Relaxed structures from a DFT study of Pd on W's site in free-standing monolayer 2H-WSe2

They can include metastable forms and reference structures, such as a clean host or a free molecule. Learned potentials proposed many of the starting structures, and made any amorphous part.

A slab (PdSe72W35, charge +2), relaxed in r2SCAN+rVV10:
108
Lattice="19.7951 0 0 -9.8975 17.143 0 0 0 19" pbc="T T F"
Se -0.001 2.163 7.678
Se -1.679 4.875 7.794
Se 1.678 4.871 7.795
Se 0 7.671 7.847
Se 3.285 1.87 7.854
Se 6.599 1.898 7.867
Se 9.898 1.903 7.865
Se 13.196 1.898 7.866
Se 16.509 1.87 7.852
Se 4.959 4.764 7.852
Se 8.251 4.759 7.871
Se 11.544 4.76 7.87
Se 14.837 4.765 7.852
Se 3.314 7.65 7.862
Se 6.608 7.622 7.875
Se 9.898 7.618 7.885
Se 13.188 7.622 7.875
Se -3.314 7.651 7.862
Se -4.954 10.478 7.891
Se -1.652 10.495 7.875
Se 1.653 10.495 7.875
Se 4.954 10.477 7.891
Se 8.256 10.474 7.908
Se 11.54 10.474 7.908
Se -6.587 13.31 7.911
Se -3.296 13.328 7.897
Se 0 13.337 7.881
Se 3.296 13.328 7.896
Se 6.587 13.31 7.91
Se -4.919 16.152 7.883
Se -1.647 16.188 7.883
Se 1.647 16.188 7.883
Se 4.919 16.152 7.882
Se 9.898 13.338 7.97
Se -8.227 16.179 8.011
Se 8.228 16.178 8.009
W -1.635 2.967 9.413
W 1.638 2.966 9.418
W 6.599 0.002 9.55
W 9.898 0.011 9.543
W 13.197 0.002 9.549
W 4.938 2.858 9.518
W 8.249 2.851 9.536
W 11.547 2.851 9.535
W 14.858 2.858 9.516
W -3.311 5.735 9.515
W 0 5.748 9.485
W 3.311 5.734 9.515
W 6.596 5.712 9.534
W 9.898 5.708 9.541
W 13.2 5.712 9.534
W -1.653 8.587 9.532
W 1.653 8.587 9.531
W 4.957 8.567 9.546
W 14.838 8.568 9.546
W 0 11.434 9.548
W 8.248 8.559 9.559
W 11.548 8.559 9.559
W -3.296 11.422 9.558
W 3.296 11.422 9.557
W 6.595 11.408 9.576
W 9.898 11.405 9.594
W 13.201 11.408 9.577
W -8.179 14.229 9.633
W 8.18 14.229 9.632
W -4.938 14.269 9.578
W -1.641 14.286 9.555
W 1.642 14.286 9.554
W 4.938 14.269 9.577
W -6.513 17.109 9.578
W 6.514 17.108 9.576
Pd 9.898 16.666 9.78
Se 0.001 1.9 11.001
Se 16.558 1.929 11.149
Se 3.239 1.929 11.153
Se 6.586 1.919 11.201
Se 9.898 1.912 11.21
Se 13.211 1.919 11.199
Se -1.641 4.791 11.158
Se 1.642 4.793 11.159
Se 4.941 4.758 11.191
Se 8.245 4.756 11.202
Se 11.551 4.755 11.202
Se 14.855 4.757 11.19
Se -3.296 7.62 11.2
Se 0 7.624 11.185
Se 3.297 7.62 11.2
Se 6.595 7.601 11.217
Se 9.898 7.598 11.221
Se 13.2 7.6 11.217
Se 8.241 10.443 11.245
Se 11.555 10.443 11.246
Se -4.934 10.452 11.23
Se -1.642 10.471 11.217
Se 1.643 10.471 11.217
Se 4.934 10.452 11.229
Se -3.274 13.321 11.231
Se 0 13.332 11.224
Se 3.275 13.321 11.23
Se -1.639 16.199 11.215
Se 1.64 16.199 11.214
Se -6.538 13.271 11.279
Se 6.539 13.271 11.278
Se 9.898 13.296 11.276
Se -8.096 16.107 11.322
Se 8.097 16.107 11.321
Se -4.888 16.173 11.256
Se 4.889 16.173 11.254

A slab (PdSe72W35, charge +2, net moment 2 μB), relaxed in r2SCAN+rVV10:
108
Lattice="19.7951 0 0 -9.8975 17.143 0 0 0 19" pbc="T T F"
Se 3.271 1.89 7.849
Se 6.595 1.907 7.831
Se 9.89 1.91 7.827
Se 13.176 1.913 7.831
Se 16.463 1.933 7.829
Se -1.659 4.8 7.811
Se 1.646 4.8 7.812
Se 4.947 4.757 7.833
Se 8.243 4.763 7.833
Se 11.536 4.767 7.83
Se 14.829 4.779 7.831
Se -3.302 7.624 7.83
Se 0.001 7.627 7.836
Se 3.304 7.621 7.835
Se 6.6 7.617 7.828
Se 9.893 7.618 7.832
Se 13.19 7.621 7.828
Se -4.935 10.46 7.83
Se -1.639 10.471 7.829
Se 1.655 10.475 7.828
Se 4.952 10.473 7.833
Se 8.252 10.473 7.831
Se 11.548 10.469 7.828
Se -6.54 13.283 7.811
Se -3.268 13.315 7.828
Se 0.012 13.329 7.829
Se 3.297 13.33 7.834
Se 6.579 13.321 7.814
Se 9.905 13.34 7.843
Se -8.106 16.113 7.816
Se -4.881 16.155 7.811
Se -1.633 16.189 7.832
Se 1.646 16.194 7.83
Se 4.916 16.181 7.807
Se -0.027 1.931 7.91
Se 8.201 16.203 7.868
W 6.613 0 9.498
W 9.902 0.009 9.499
W 13.19 0.004 9.498
W 16.393 0.033 9.497
W 1.641 2.942 9.502
W 4.941 2.851 9.499
W 8.242 2.855 9.499
W 11.531 2.863 9.499
W 14.82 2.874 9.5
W 18.069 2.94 9.505
W -3.307 5.726 9.5
W -0.002 5.717 9.502
W 3.298 5.71 9.501
W 6.593 5.716 9.5
W 9.892 5.716 9.499
W 13.183 5.723 9.499
W -1.653 8.574 9.5
W 1.655 8.577 9.5
W 4.959 8.568 9.499
W 8.245 8.57 9.499
W 11.545 8.572 9.499
W 14.842 8.564 9.499
W -6.587 11.407 9.498
W -3.286 11.416 9.499
W 0.009 11.426 9.499
W 3.301 11.425 9.499
W 6.605 11.43 9.498
W 9.903 11.424 9.497
W -8.156 14.228 9.493
W -4.916 14.261 9.497
W -1.632 14.28 9.499
W 1.65 14.289 9.499
W 4.951 14.287 9.497
W 8.195 14.266 9.495
Pd 10.009 16.779 9.482
W -6.499 17.093 9.496
Se 3.272 1.887 11.149
Se -0.029 1.952 11.116
Se 9.906 13.343 11.147
Se 8.209 16.21 11.117
Se 6.595 1.906 11.167
Se 9.89 1.909 11.17
Se 13.175 1.913 11.167
Se 16.46 1.93 11.172
Se -1.661 4.804 11.193
Se 1.647 4.801 11.192
Se 4.948 4.757 11.167
Se 8.243 4.763 11.165
Se 11.536 4.767 11.168
Se 14.828 4.779 11.168
Se -3.303 7.625 11.169
Se 0.001 7.629 11.165
Se 3.305 7.622 11.165
Se 6.6 7.618 11.171
Se 9.894 7.619 11.166
Se 13.189 7.621 11.17
Se -4.937 10.461 11.167
Se -1.639 10.472 11.169
Se 1.656 10.476 11.17
Se 4.953 10.474 11.165
Se 8.252 10.475 11.165
Se 11.547 10.47 11.167
Se -6.543 13.287 11.182
Se -3.27 13.316 11.168
Se 0.012 13.329 11.169
Se 3.298 13.331 11.162
Se 6.581 13.323 11.18
Se -8.116 16.119 11.164
Se -4.882 16.155 11.183
Se -1.633 16.188 11.165
Se 1.646 16.194 11.167
Se 4.917 16.18 11.187

A slab (PdSe72W35, net moment 2 μB), relaxed in r2SCAN+rVV10:
108
Lattice="19.7951 0 0 -9.8975 17.143 0 0 0 19" pbc="T T F"
Se 0 2.078 7.696
Se 3.316 1.887 7.845
Se 16.479 1.887 7.845
Se -1.67 4.827 7.799
Se 1.67 4.827 7.799
Se 4.96 4.771 7.845
Se 14.835 4.771 7.845
Se 3.308 7.64 7.85
Se 0 7.65 7.838
Se 6.611 1.898 7.857
Se 9.898 1.906 7.857
Se 13.185 1.898 7.857
Se 8.252 4.766 7.859
Se 11.543 4.766 7.859
Se -3.308 7.64 7.85
Se 6.606 7.629 7.865
Se 9.898 7.629 7.875
Se 13.189 7.629 7.866
Se -4.95 10.479 7.878
Se -1.65 10.485 7.861
Se 1.65 10.485 7.861
Se 4.95 10.479 7.877
Se 8.256 10.49 7.896
Se 11.54 10.49 7.896
Se -6.581 13.321 7.896
Se -3.292 13.326 7.883
Se 0 13.331 7.866
Se 3.292 13.326 7.882
Se 6.581 13.321 7.896
Se -4.907 16.155 7.861
Se -1.64 16.185 7.865
Se 1.64 16.185 7.865
Se 4.907 16.155 7.861
Se 9.898 13.368 7.966
Se -8.214 16.209 8.006
Se 8.214 16.209 8.006
W -1.656 2.917 9.424
W 1.657 2.917 9.424
W 9.898 0.004 9.529
W 4.957 2.865 9.509
W 8.252 2.858 9.523
W 11.544 2.858 9.523
W 14.839 2.865 9.509
W -3.305 5.733 9.505
W 0 5.731 9.478
W 3.305 5.733 9.505
W 6.601 5.719 9.522
W 9.898 5.715 9.528
W 13.194 5.719 9.522
W -4.949 8.569 9.532
W -1.65 8.578 9.518
W 1.651 8.578 9.518
W 4.95 8.569 9.531
W 8.247 8.573 9.544
W 11.549 8.573 9.544
W -3.29 11.42 9.541
W 0 11.427 9.532
W 3.291 11.42 9.541
W -1.638 14.284 9.538
W 1.638 14.284 9.538
W -3.282 17.136 9.534
W 3.282 17.136 9.534
W -6.587 11.417 9.561
W 6.587 11.417 9.561
W 9.898 11.424 9.579
W -8.155 14.253 9.617
W -4.928 14.272 9.562
W 4.928 14.272 9.562
W 8.155 14.253 9.617
W -6.468 17.14 9.564
W 6.469 17.14 9.564
Pd 9.897 16.557 9.751
Se 0 1.835 11.004
Se -1.639 4.764 11.145
Se 1.639 4.764 11.145
Se 3.271 1.944 11.15
Se 6.598 1.915 11.186
Se 9.898 1.911 11.192
Se 13.197 1.915 11.186
Se 16.525 1.944 11.15
Se 4.945 4.766 11.177
Se 8.246 4.762 11.189
Se 11.549 4.762 11.189
Se 14.85 4.766 11.177
Se -3.292 7.615 11.187
Se 0 7.611 11.171
Se 3.292 7.615 11.186
Se 6.594 7.61 11.199
Se 9.898 7.611 11.203
Se 13.201 7.61 11.199
Se -4.93 10.455 11.211
Se -1.64 10.464 11.199
Se 1.641 10.464 11.199
Se 4.93 10.455 11.211
Se 8.241 10.461 11.227
Se 11.555 10.461 11.227
Se -3.269 13.319 11.212
Se 0 13.326 11.205
Se 3.27 13.318 11.212
Se 9.898 13.326 11.25
Se -4.874 16.174 11.247
Se -1.633 16.193 11.2
Se 1.633 16.193 11.2
Se 4.874 16.174 11.247
Se -6.532 13.281 11.262
Se 6.532 13.281 11.262
Se -8.074 16.135 11.304
Se 8.075 16.134 11.304

A slab (PdSe72W35), relaxed in r2SCAN+rVV10:
108
Lattice="19.7951 0 0 -9.8975 17.143 0 0 0 19" pbc="T T F"
Se 0 2.072 7.69
Se 3.322 1.888 7.822
Se 6.606 1.902 7.849
Se 9.898 1.905 7.847
Se 13.19 1.902 7.849
Se 16.473 1.889 7.821
Se -1.674 4.829 7.791
Se 1.675 4.829 7.791
Se 4.96 4.776 7.83
Se 8.253 4.764 7.849
Se 11.543 4.764 7.849
Se 14.835 4.776 7.83
Se -3.305 7.643 7.837
Se 3.307 7.643 7.838
Se 0.001 7.655 7.823
Se 6.606 7.627 7.857
Se 9.898 7.625 7.865
Se 13.19 7.627 7.857
Se -4.947 10.476 7.868
Se -1.649 10.489 7.852
Se 1.65 10.489 7.852
Se 4.948 10.476 7.868
Se 8.256 10.484 7.888
Se 11.54 10.483 7.888
Se -6.576 13.308 7.884
Se -3.291 13.329 7.873
Se 0.001 13.336 7.857
Se 3.293 13.329 7.873
Se 6.578 13.308 7.884
Se -4.921 16.158 7.861
Se -1.644 16.189 7.857
Se 1.645 16.189 7.856
Se 4.923 16.159 7.861
Se 9.898 13.358 7.964
Se -8.212 16.182 7.995
Se 8.215 16.184 7.996
W -1.65 2.898 9.408
W 1.649 2.897 9.407
W 3.404 0.025 9.547
W 9.898 0.006 9.519
W 16.392 0.027 9.547
W 4.947 2.873 9.496
W 8.252 2.857 9.514
W 11.544 2.857 9.513
W 14.849 2.874 9.495
W -3.31 5.738 9.492
W 0 5.742 9.464
W 3.311 5.737 9.492
W 6.6 5.715 9.512
W 9.898 5.713 9.519
W 13.196 5.715 9.511
W -4.945 8.568 9.522
W -1.647 8.579 9.507
W 1.648 8.579 9.507
W 4.946 8.568 9.522
W 8.247 8.567 9.536
W 11.549 8.568 9.536
W -3.29 11.422 9.532
W 0.001 11.432 9.522
W 3.292 11.422 9.532
W -1.639 14.287 9.529
W 1.64 14.287 9.529
W -3.29 17.139 9.523
W 3.292 17.139 9.523
W -6.584 11.408 9.552
W 6.585 11.409 9.552
W 9.898 11.414 9.573
W -8.141 14.238 9.611
W 8.143 14.239 9.611
W -4.932 14.265 9.553
W 4.934 14.265 9.553
Pd 9.9 16.494 9.738
Se 0 1.791 10.934
Se 3.273 1.942 11.147
Se 16.522 1.943 11.147
Se -1.64 4.762 11.123
Se 1.641 4.761 11.123
Se 6.591 1.919 11.173
Se 9.898 1.911 11.184
Se 13.204 1.919 11.173
Se 4.943 4.769 11.169
Se 8.246 4.76 11.18
Se 11.55 4.76 11.18
Se 14.853 4.77 11.169
Se -3.288 7.615 11.177
Se 0.001 7.612 11.162
Se 3.289 7.615 11.177
Se 6.592 7.607 11.189
Se 9.898 7.606 11.195
Se 13.204 7.607 11.189
Se -4.926 10.451 11.203
Se -1.639 10.466 11.188
Se 1.641 10.466 11.188
Se 4.927 10.451 11.203
Se 8.239 10.453 11.219
Se 11.557 10.453 11.219
Se -3.269 13.321 11.203
Se 0.001 13.331 11.195
Se 3.271 13.322 11.203
Se 9.898 13.316 11.24
Se -4.896 16.18 11.223
Se -1.638 16.198 11.19
Se 1.64 16.198 11.19
Se 4.898 16.181 11.223
Se -6.524 13.267 11.258
Se 6.526 13.268 11.258
Se -8.066 16.106 11.31
Se 8.069 16.108 11.309

A slab (PdSe72W35, net moment 4 μB), relaxed in r2SCAN+rVV10:
108
Lattice="19.7951 0 0 -9.8975 17.143 0 0 0 19" pbc="T T F"
Se 6.602 1.906 7.835
Se 9.898 1.906 7.832
Se 13.193 1.906 7.835
Se -1.649 4.81 7.806
Se 1.649 4.81 7.807
Se 4.95 4.766 7.835
Se 8.248 4.762 7.836
Se 11.547 4.762 7.836
Se 14.846 4.766 7.835
Se -3.302 7.628 7.833
Se 0 7.635 7.837
Se 3.302 7.627 7.833
Se 6.599 7.617 7.833
Se 9.898 7.617 7.835
Se 13.196 7.617 7.833
Se -4.943 10.469 7.832
Se -1.646 10.477 7.831
Se 1.646 10.477 7.831
Se 4.943 10.469 7.832
Se 8.246 10.47 7.835
Se 11.55 10.47 7.835
Se -6.564 13.308 7.818
Se -3.283 13.322 7.835
Se 0 13.33 7.83
Se 3.284 13.322 7.835
Se 6.564 13.308 7.818
Se 9.898 13.325 7.842
Se -8.166 16.163 7.849
Se -4.9 16.165 7.807
Se -1.64 16.189 7.834
Se 1.64 16.189 7.834
Se 4.9 16.165 7.808
Se 8.167 16.164 7.85
Se 0 1.938 7.904
Se 3.293 1.905 7.852
Se 16.503 1.904 7.852
W 9.898 0.003 9.5
W 4.955 2.862 9.5
W 8.251 2.856 9.5
W 11.544 2.856 9.5
W 14.84 2.862 9.5
W -1.678 2.963 9.5
W 1.678 2.962 9.5
W -3.296 5.728 9.5
W 0 5.729 9.5
W 3.296 5.728 9.5
W 6.599 5.716 9.5
W 9.898 5.713 9.5
W 13.197 5.716 9.5
W -1.653 8.581 9.5
W 1.653 8.58 9.5
W 4.951 8.57 9.5
W 8.247 8.567 9.5
W 11.549 8.567 9.5
W 14.844 8.571 9.5
W -6.586 11.42 9.499
W -3.293 11.42 9.5
W 0 11.429 9.5
W 3.293 11.42 9.5
W 6.587 11.42 9.5
W 9.898 11.419 9.499
W -8.194 14.22 9.499
W 8.194 14.219 9.499
W -4.93 14.277 9.499
W -1.64 14.283 9.5
W 1.64 14.282 9.5
W 4.93 14.276 9.499
Pd 9.898 16.758 9.498
W -6.488 17.12 9.499
W -3.289 17.136 9.5
W 3.289 17.136 9.5
W 6.489 17.12 9.5
Se 0 1.94 11.098
Se 3.293 1.904 11.148
Se 16.503 1.904 11.148
Se -8.168 16.164 11.147
Se 8.168 16.164 11.148
Se 6.602 1.905 11.164
Se 9.898 1.906 11.167
Se 13.193 1.905 11.164
Se -1.649 4.81 11.194
Se 1.65 4.81 11.194
Se 4.95 4.766 11.165
Se 8.248 4.762 11.164
Se 11.547 4.762 11.164
Se 14.846 4.766 11.164
Se -3.302 7.628 11.166
Se 0 7.635 11.163
Se 3.302 7.628 11.167
Se 6.599 7.617 11.167
Se 9.898 7.617 11.165
Se 13.196 7.617 11.167
Se -4.943 10.469 11.167
Se -1.646 10.477 11.169
Se 1.647 10.477 11.169
Se 4.943 10.469 11.167
Se 8.246 10.47 11.164
Se 11.55 10.47 11.164
Se -6.564 13.309 11.181
Se -3.284 13.322 11.164
Se 0 13.33 11.169
Se 3.284 13.322 11.165
Se 6.564 13.308 11.181
Se 9.897 13.325 11.156
Se -4.9 16.165 11.192
Se -1.64 16.189 11.166
Se 1.64 16.189 11.166
Se 4.9 16.165 11.192

A slab (PdSe72W35, charge +1, net moment 1 μB), relaxed in r2SCAN+rVV10:
108
Lattice="19.7951 0 0 -9.8975 17.143 0 0 0 19" pbc="T T F"
Se 0.02 2.117 7.674
Se 3.33 1.898 7.82
Se 6.616 1.902 7.846
Se 9.906 1.904 7.846
Se 13.203 1.896 7.848
Se 16.517 1.857 7.842
Se -1.669 4.85 7.784
Se 1.682 4.85 7.783
Se 4.968 4.778 7.831
Se 8.26 4.763 7.848
Se 14.846 4.76 7.833
Se -3.31 7.645 7.842
Se 3.31 7.646 7.838
Se 0 7.662 7.826
Se 11.552 4.759 7.851
Se 6.61 7.626 7.856
Se 9.902 7.621 7.864
Se 13.192 7.622 7.856
Se -4.958 10.482 7.869
Se -1.657 10.492 7.853
Se 1.645 10.489 7.854
Se 4.945 10.471 7.868
Se 8.254 10.476 7.886
Se 11.538 10.48 7.887
Se -6.599 13.327 7.886
Se -3.305 13.334 7.874
Se -0.009 13.335 7.858
Se 3.283 13.321 7.872
Se 6.568 13.295 7.888
Se 4.907 16.144 7.867
Se -4.931 16.166 7.856
Se -1.649 16.189 7.857
Se 1.64 16.185 7.859
Se 9.889 13.348 7.953
Se 8.183 16.141 7.969
Se -8.262 16.225 8.003
W -1.601 2.932 9.4
W 1.682 2.935 9.408
W 3.394 0.023 9.546
W 6.602 0 9.524
W 9.895 0.007 9.52
W 4.961 2.873 9.495
W 8.26 2.857 9.513
W 11.555 2.851 9.514
W 14.865 2.854 9.498
W -3.306 5.73 9.495
W 0.003 5.743 9.466
W 3.314 5.741 9.494
W 6.607 5.716 9.512
W 9.904 5.71 9.52
W 13.206 5.709 9.513
W -1.651 8.583 9.509
W 1.65 8.581 9.509
W 4.95 8.565 9.523
W 8.25 8.563 9.536
W 11.551 8.563 9.536
W 14.842 8.57 9.524
W -3.3 11.426 9.533
W -0.007 11.432 9.524
W 3.287 11.417 9.534
W -1.648 14.289 9.53
W 1.634 14.282 9.531
W 3.288 17.139 9.527
W 6.584 11.398 9.554
W 9.894 11.41 9.571
W 13.197 11.42 9.552
W 8.149 14.22 9.612
W -8.183 14.255 9.604
W -4.95 14.28 9.551
W 4.921 14.255 9.556
W 6.511 17.094 9.558
Pd 9.821 16.597 9.746
Se 0.023 1.853 10.974
Se 16.565 1.915 11.128
Se 3.285 1.954 11.144
Se -1.634 4.773 11.132
Se 1.648 4.78 11.134
Se 6.601 1.919 11.176
Se 9.904 1.911 11.185
Se 13.217 1.914 11.178
Se 4.951 4.771 11.169
Se 8.253 4.759 11.181
Se 11.558 4.755 11.18
Se 14.863 4.754 11.17
Se -3.293 7.617 11.177
Se 0 7.618 11.164
Se 3.293 7.618 11.18
Se 6.597 7.605 11.192
Se 9.902 7.602 11.197
Se 13.205 7.602 11.192
Se 4.925 10.445 11.206
Se 8.239 10.446 11.222
Se -4.939 10.459 11.203
Se -1.649 10.47 11.192
Se 1.635 10.466 11.192
Se 11.554 10.451 11.219
Se -3.285 13.328 11.202
Se -0.01 13.33 11.198
Se 3.26 13.313 11.209
Se 9.893 13.307 11.246
Se -4.906 16.187 11.228
Se -1.644 16.199 11.191
Se 1.632 16.194 11.192
Se 4.874 16.164 11.228
Se -6.552 13.29 11.251
Se 6.518 13.254 11.258
Se -8.125 16.149 11.277
Se 8.048 16.074 11.326

A slab (PdSe72W35, charge +1, net moment 1 μB), relaxed in r2SCAN+rVV10:
108
Lattice="19.7951 0 0 -9.8975 17.143 0 0 0 19" pbc="T T F"
Se -6.518 13.255 7.742
Se 6.552 13.291 7.75
Se -8.047 16.074 7.673
Se 8.124 16.149 7.723
Se 6.579 1.915 7.822
Se 9.891 1.912 7.815
Se 13.194 1.92 7.825
Se 4.932 4.755 7.83
Se 8.238 4.756 7.82
Se 11.542 4.76 7.819
Se 14.844 4.772 7.832
Se -3.293 7.618 7.82
Se 0 7.618 7.836
Se 3.293 7.618 7.823
Se 6.59 7.603 7.808
Se 9.893 7.603 7.803
Se 13.198 7.605 7.808
Se -4.925 10.446 7.794
Se 11.556 10.447 7.778
Se -1.635 10.467 7.808
Se 1.649 10.471 7.808
Se 4.939 10.46 7.797
Se 8.241 10.452 7.781
Se -3.26 13.314 7.791
Se 0.01 13.331 7.802
Se 3.286 13.329 7.798
Se 9.902 13.308 7.754
Se -4.874 16.164 7.772
Se -1.632 16.195 7.808
Se 1.644 16.2 7.809
Se 4.906 16.188 7.773
Se 3.231 1.916 7.872
Se 16.51 1.954 7.856
Se -1.648 4.78 7.866
Se 1.634 4.774 7.868
Se -0.023 1.852 8.029
Pd 9.974 16.599 9.254
W 6.598 11.421 9.448
W 9.902 11.411 9.429
W 13.211 11.399 9.446
W -8.149 14.221 9.388
W -4.921 14.256 9.444
W 4.95 14.28 9.449
W 8.183 14.256 9.397
W -6.511 17.095 9.442
W 9.9 0.008 9.48
W 13.193 0.001 9.476
W 16.401 0.024 9.454
W 4.93 2.855 9.502
W 8.24 2.852 9.486
W 11.535 2.858 9.487
W 14.834 2.874 9.505
W -3.314 5.741 9.506
W -0.003 5.744 9.534
W 3.306 5.731 9.505
W 6.589 5.71 9.487
W 9.891 5.71 9.481
W 13.188 5.717 9.489
W -1.65 8.581 9.491
W 1.651 8.584 9.491
W 4.953 8.571 9.476
W 8.244 8.564 9.464
W 11.545 8.564 9.464
W 14.845 8.566 9.477
W -3.287 11.418 9.466
W 0.007 11.433 9.476
W 3.3 11.426 9.467
W -1.634 14.283 9.469
W 1.648 14.29 9.47
W -3.288 17.14 9.473
W -1.682 2.936 9.593
W 1.601 2.933 9.601
Se 9.906 13.349 11.047
Se -8.183 16.142 11.031
Se 8.262 16.226 10.997
Se 8.243 4.76 11.15
Se 6.603 7.622 11.144
Se 9.893 7.622 11.136
Se 13.186 7.626 11.144
Se -4.945 10.472 11.132
Se -1.645 10.489 11.146
Se 1.657 10.493 11.147
Se 4.958 10.483 11.131
Se 8.257 10.481 11.113
Se 11.541 10.477 11.114
Se -6.568 13.296 11.112
Se -3.283 13.322 11.128
Se 0.008 13.336 11.142
Se 3.305 13.334 11.126
Se 6.6 13.327 11.115
Se -4.907 16.145 11.133
Se -1.64 16.185 11.141
Se 1.649 16.19 11.143
Se 4.931 16.167 11.144
Se 3.278 1.858 11.158
Se 6.592 1.897 11.152
Se 9.89 1.905 11.154
Se 13.179 1.903 11.155
Se 16.464 1.899 11.181
Se 4.949 4.761 11.167
Se 11.535 4.764 11.152
Se 14.827 4.779 11.17
Se -1.682 4.851 11.217
Se 1.669 4.851 11.216
Se -3.31 7.647 11.162
Se 3.31 7.646 11.158
Se 0 7.662 11.174
Se -0.02 2.118 11.327

A slab (PdSe72W35, charge +1, net moment 3 μB), relaxed in r2SCAN+rVV10:
108
Lattice="19.7951 0 0 -9.8975 17.143 0 0 0 19" pbc="T T F"
Se 6.594 1.904 7.834
Se 9.891 1.906 7.831
Se 13.183 1.908 7.834
Se 16.475 1.916 7.837
Se -1.659 4.824 7.809
Se 1.652 4.81 7.818
Se 4.946 4.758 7.834
Se 8.243 4.759 7.835
Se 11.54 4.762 7.834
Se 14.835 4.773 7.833
Se -3.304 7.632 7.832
Se 0.001 7.641 7.835
Se 3.304 7.629 7.834
Se 6.596 7.613 7.832
Se 9.894 7.612 7.834
Se 13.192 7.616 7.831
Se -4.94 10.465 7.832
Se -1.643 10.48 7.831
Se 1.654 10.482 7.831
Se 4.95 10.474 7.834
Se 8.244 10.463 7.834
Se 11.551 10.46 7.833
Se -6.549 13.294 7.808
Se -3.28 13.323 7.834
Se 0.008 13.333 7.831
Se 3.3 13.333 7.838
Se 6.581 13.322 7.813
Se 9.897 13.309 7.837
Se -4.906 16.169 7.818
Se -1.639 16.189 7.834
Se 1.649 16.193 7.833
Se 4.93 16.181 7.812
Se 3.28 1.894 7.854
Se -0.039 2.004 7.852
Se -8.181 16.107 7.852
Se 8.252 16.193 7.906
W 9.9 0.005 9.5
W 16.416 0.009 9.5
Pd 0.39 0.225 9.499
W 1.63 2.942 9.501
W 4.945 2.855 9.501
W 8.243 2.853 9.501
W 11.536 2.858 9.5
W 14.828 2.869 9.5
W 18.073 2.964 9.5
W -3.307 5.732 9.5
W -0.001 5.737 9.5
W 3.302 5.724 9.501
W 6.593 5.712 9.501
W 9.893 5.711 9.5
W 13.189 5.718 9.5
W -1.653 8.582 9.5
W 1.654 8.584 9.5
W 4.954 8.571 9.501
W 8.243 8.561 9.5
W 11.546 8.562 9.5
W 14.842 8.569 9.5
W -6.587 11.413 9.5
W -3.292 11.42 9.5
W 0.006 11.432 9.5
W 3.302 11.426 9.5
W 6.596 11.428 9.5
W 9.899 11.407 9.5
W 8.216 14.211 9.5
W 11.603 14.169 9.5
W -4.929 14.274 9.5
W -1.636 14.283 9.5
W 1.649 14.289 9.5
W 4.956 14.29 9.5
W -6.535 17.084 9.5
W -3.29 17.14 9.501
W 3.298 17.141 9.5
Se 3.28 1.893 11.147
Se -0.039 2.003 11.148
Se -8.183 16.108 11.147
Se 8.252 16.193 11.095
Se 6.594 1.904 11.167
Se 9.892 1.906 11.169
Se 13.183 1.908 11.166
Se 16.475 1.916 11.163
Se -1.659 4.823 11.192
Se 1.652 4.809 11.183
Se 4.946 4.758 11.168
Se 8.244 4.759 11.166
Se 11.54 4.762 11.167
Se 14.835 4.773 11.167
Se -3.304 7.632 11.168
Se 0.001 7.641 11.166
Se 3.303 7.629 11.167
Se 6.597 7.613 11.17
Se 9.894 7.613 11.167
Se 13.192 7.616 11.169
Se -4.94 10.465 11.168
Se -1.643 10.48 11.169
Se 1.654 10.483 11.169
Se 4.95 10.475 11.167
Se 8.244 10.463 11.166
Se 11.551 10.46 11.167
Se -6.55 13.294 11.191
Se -3.28 13.323 11.166
Se 0.008 13.333 11.169
Se 3.3 13.334 11.162
Se 6.581 13.322 11.187
Se 9.897 13.309 11.163
Se -4.906 16.168 11.183
Se -1.638 16.189 11.167
Se 1.649 16.193 11.167
Se 4.93 16.181 11.187
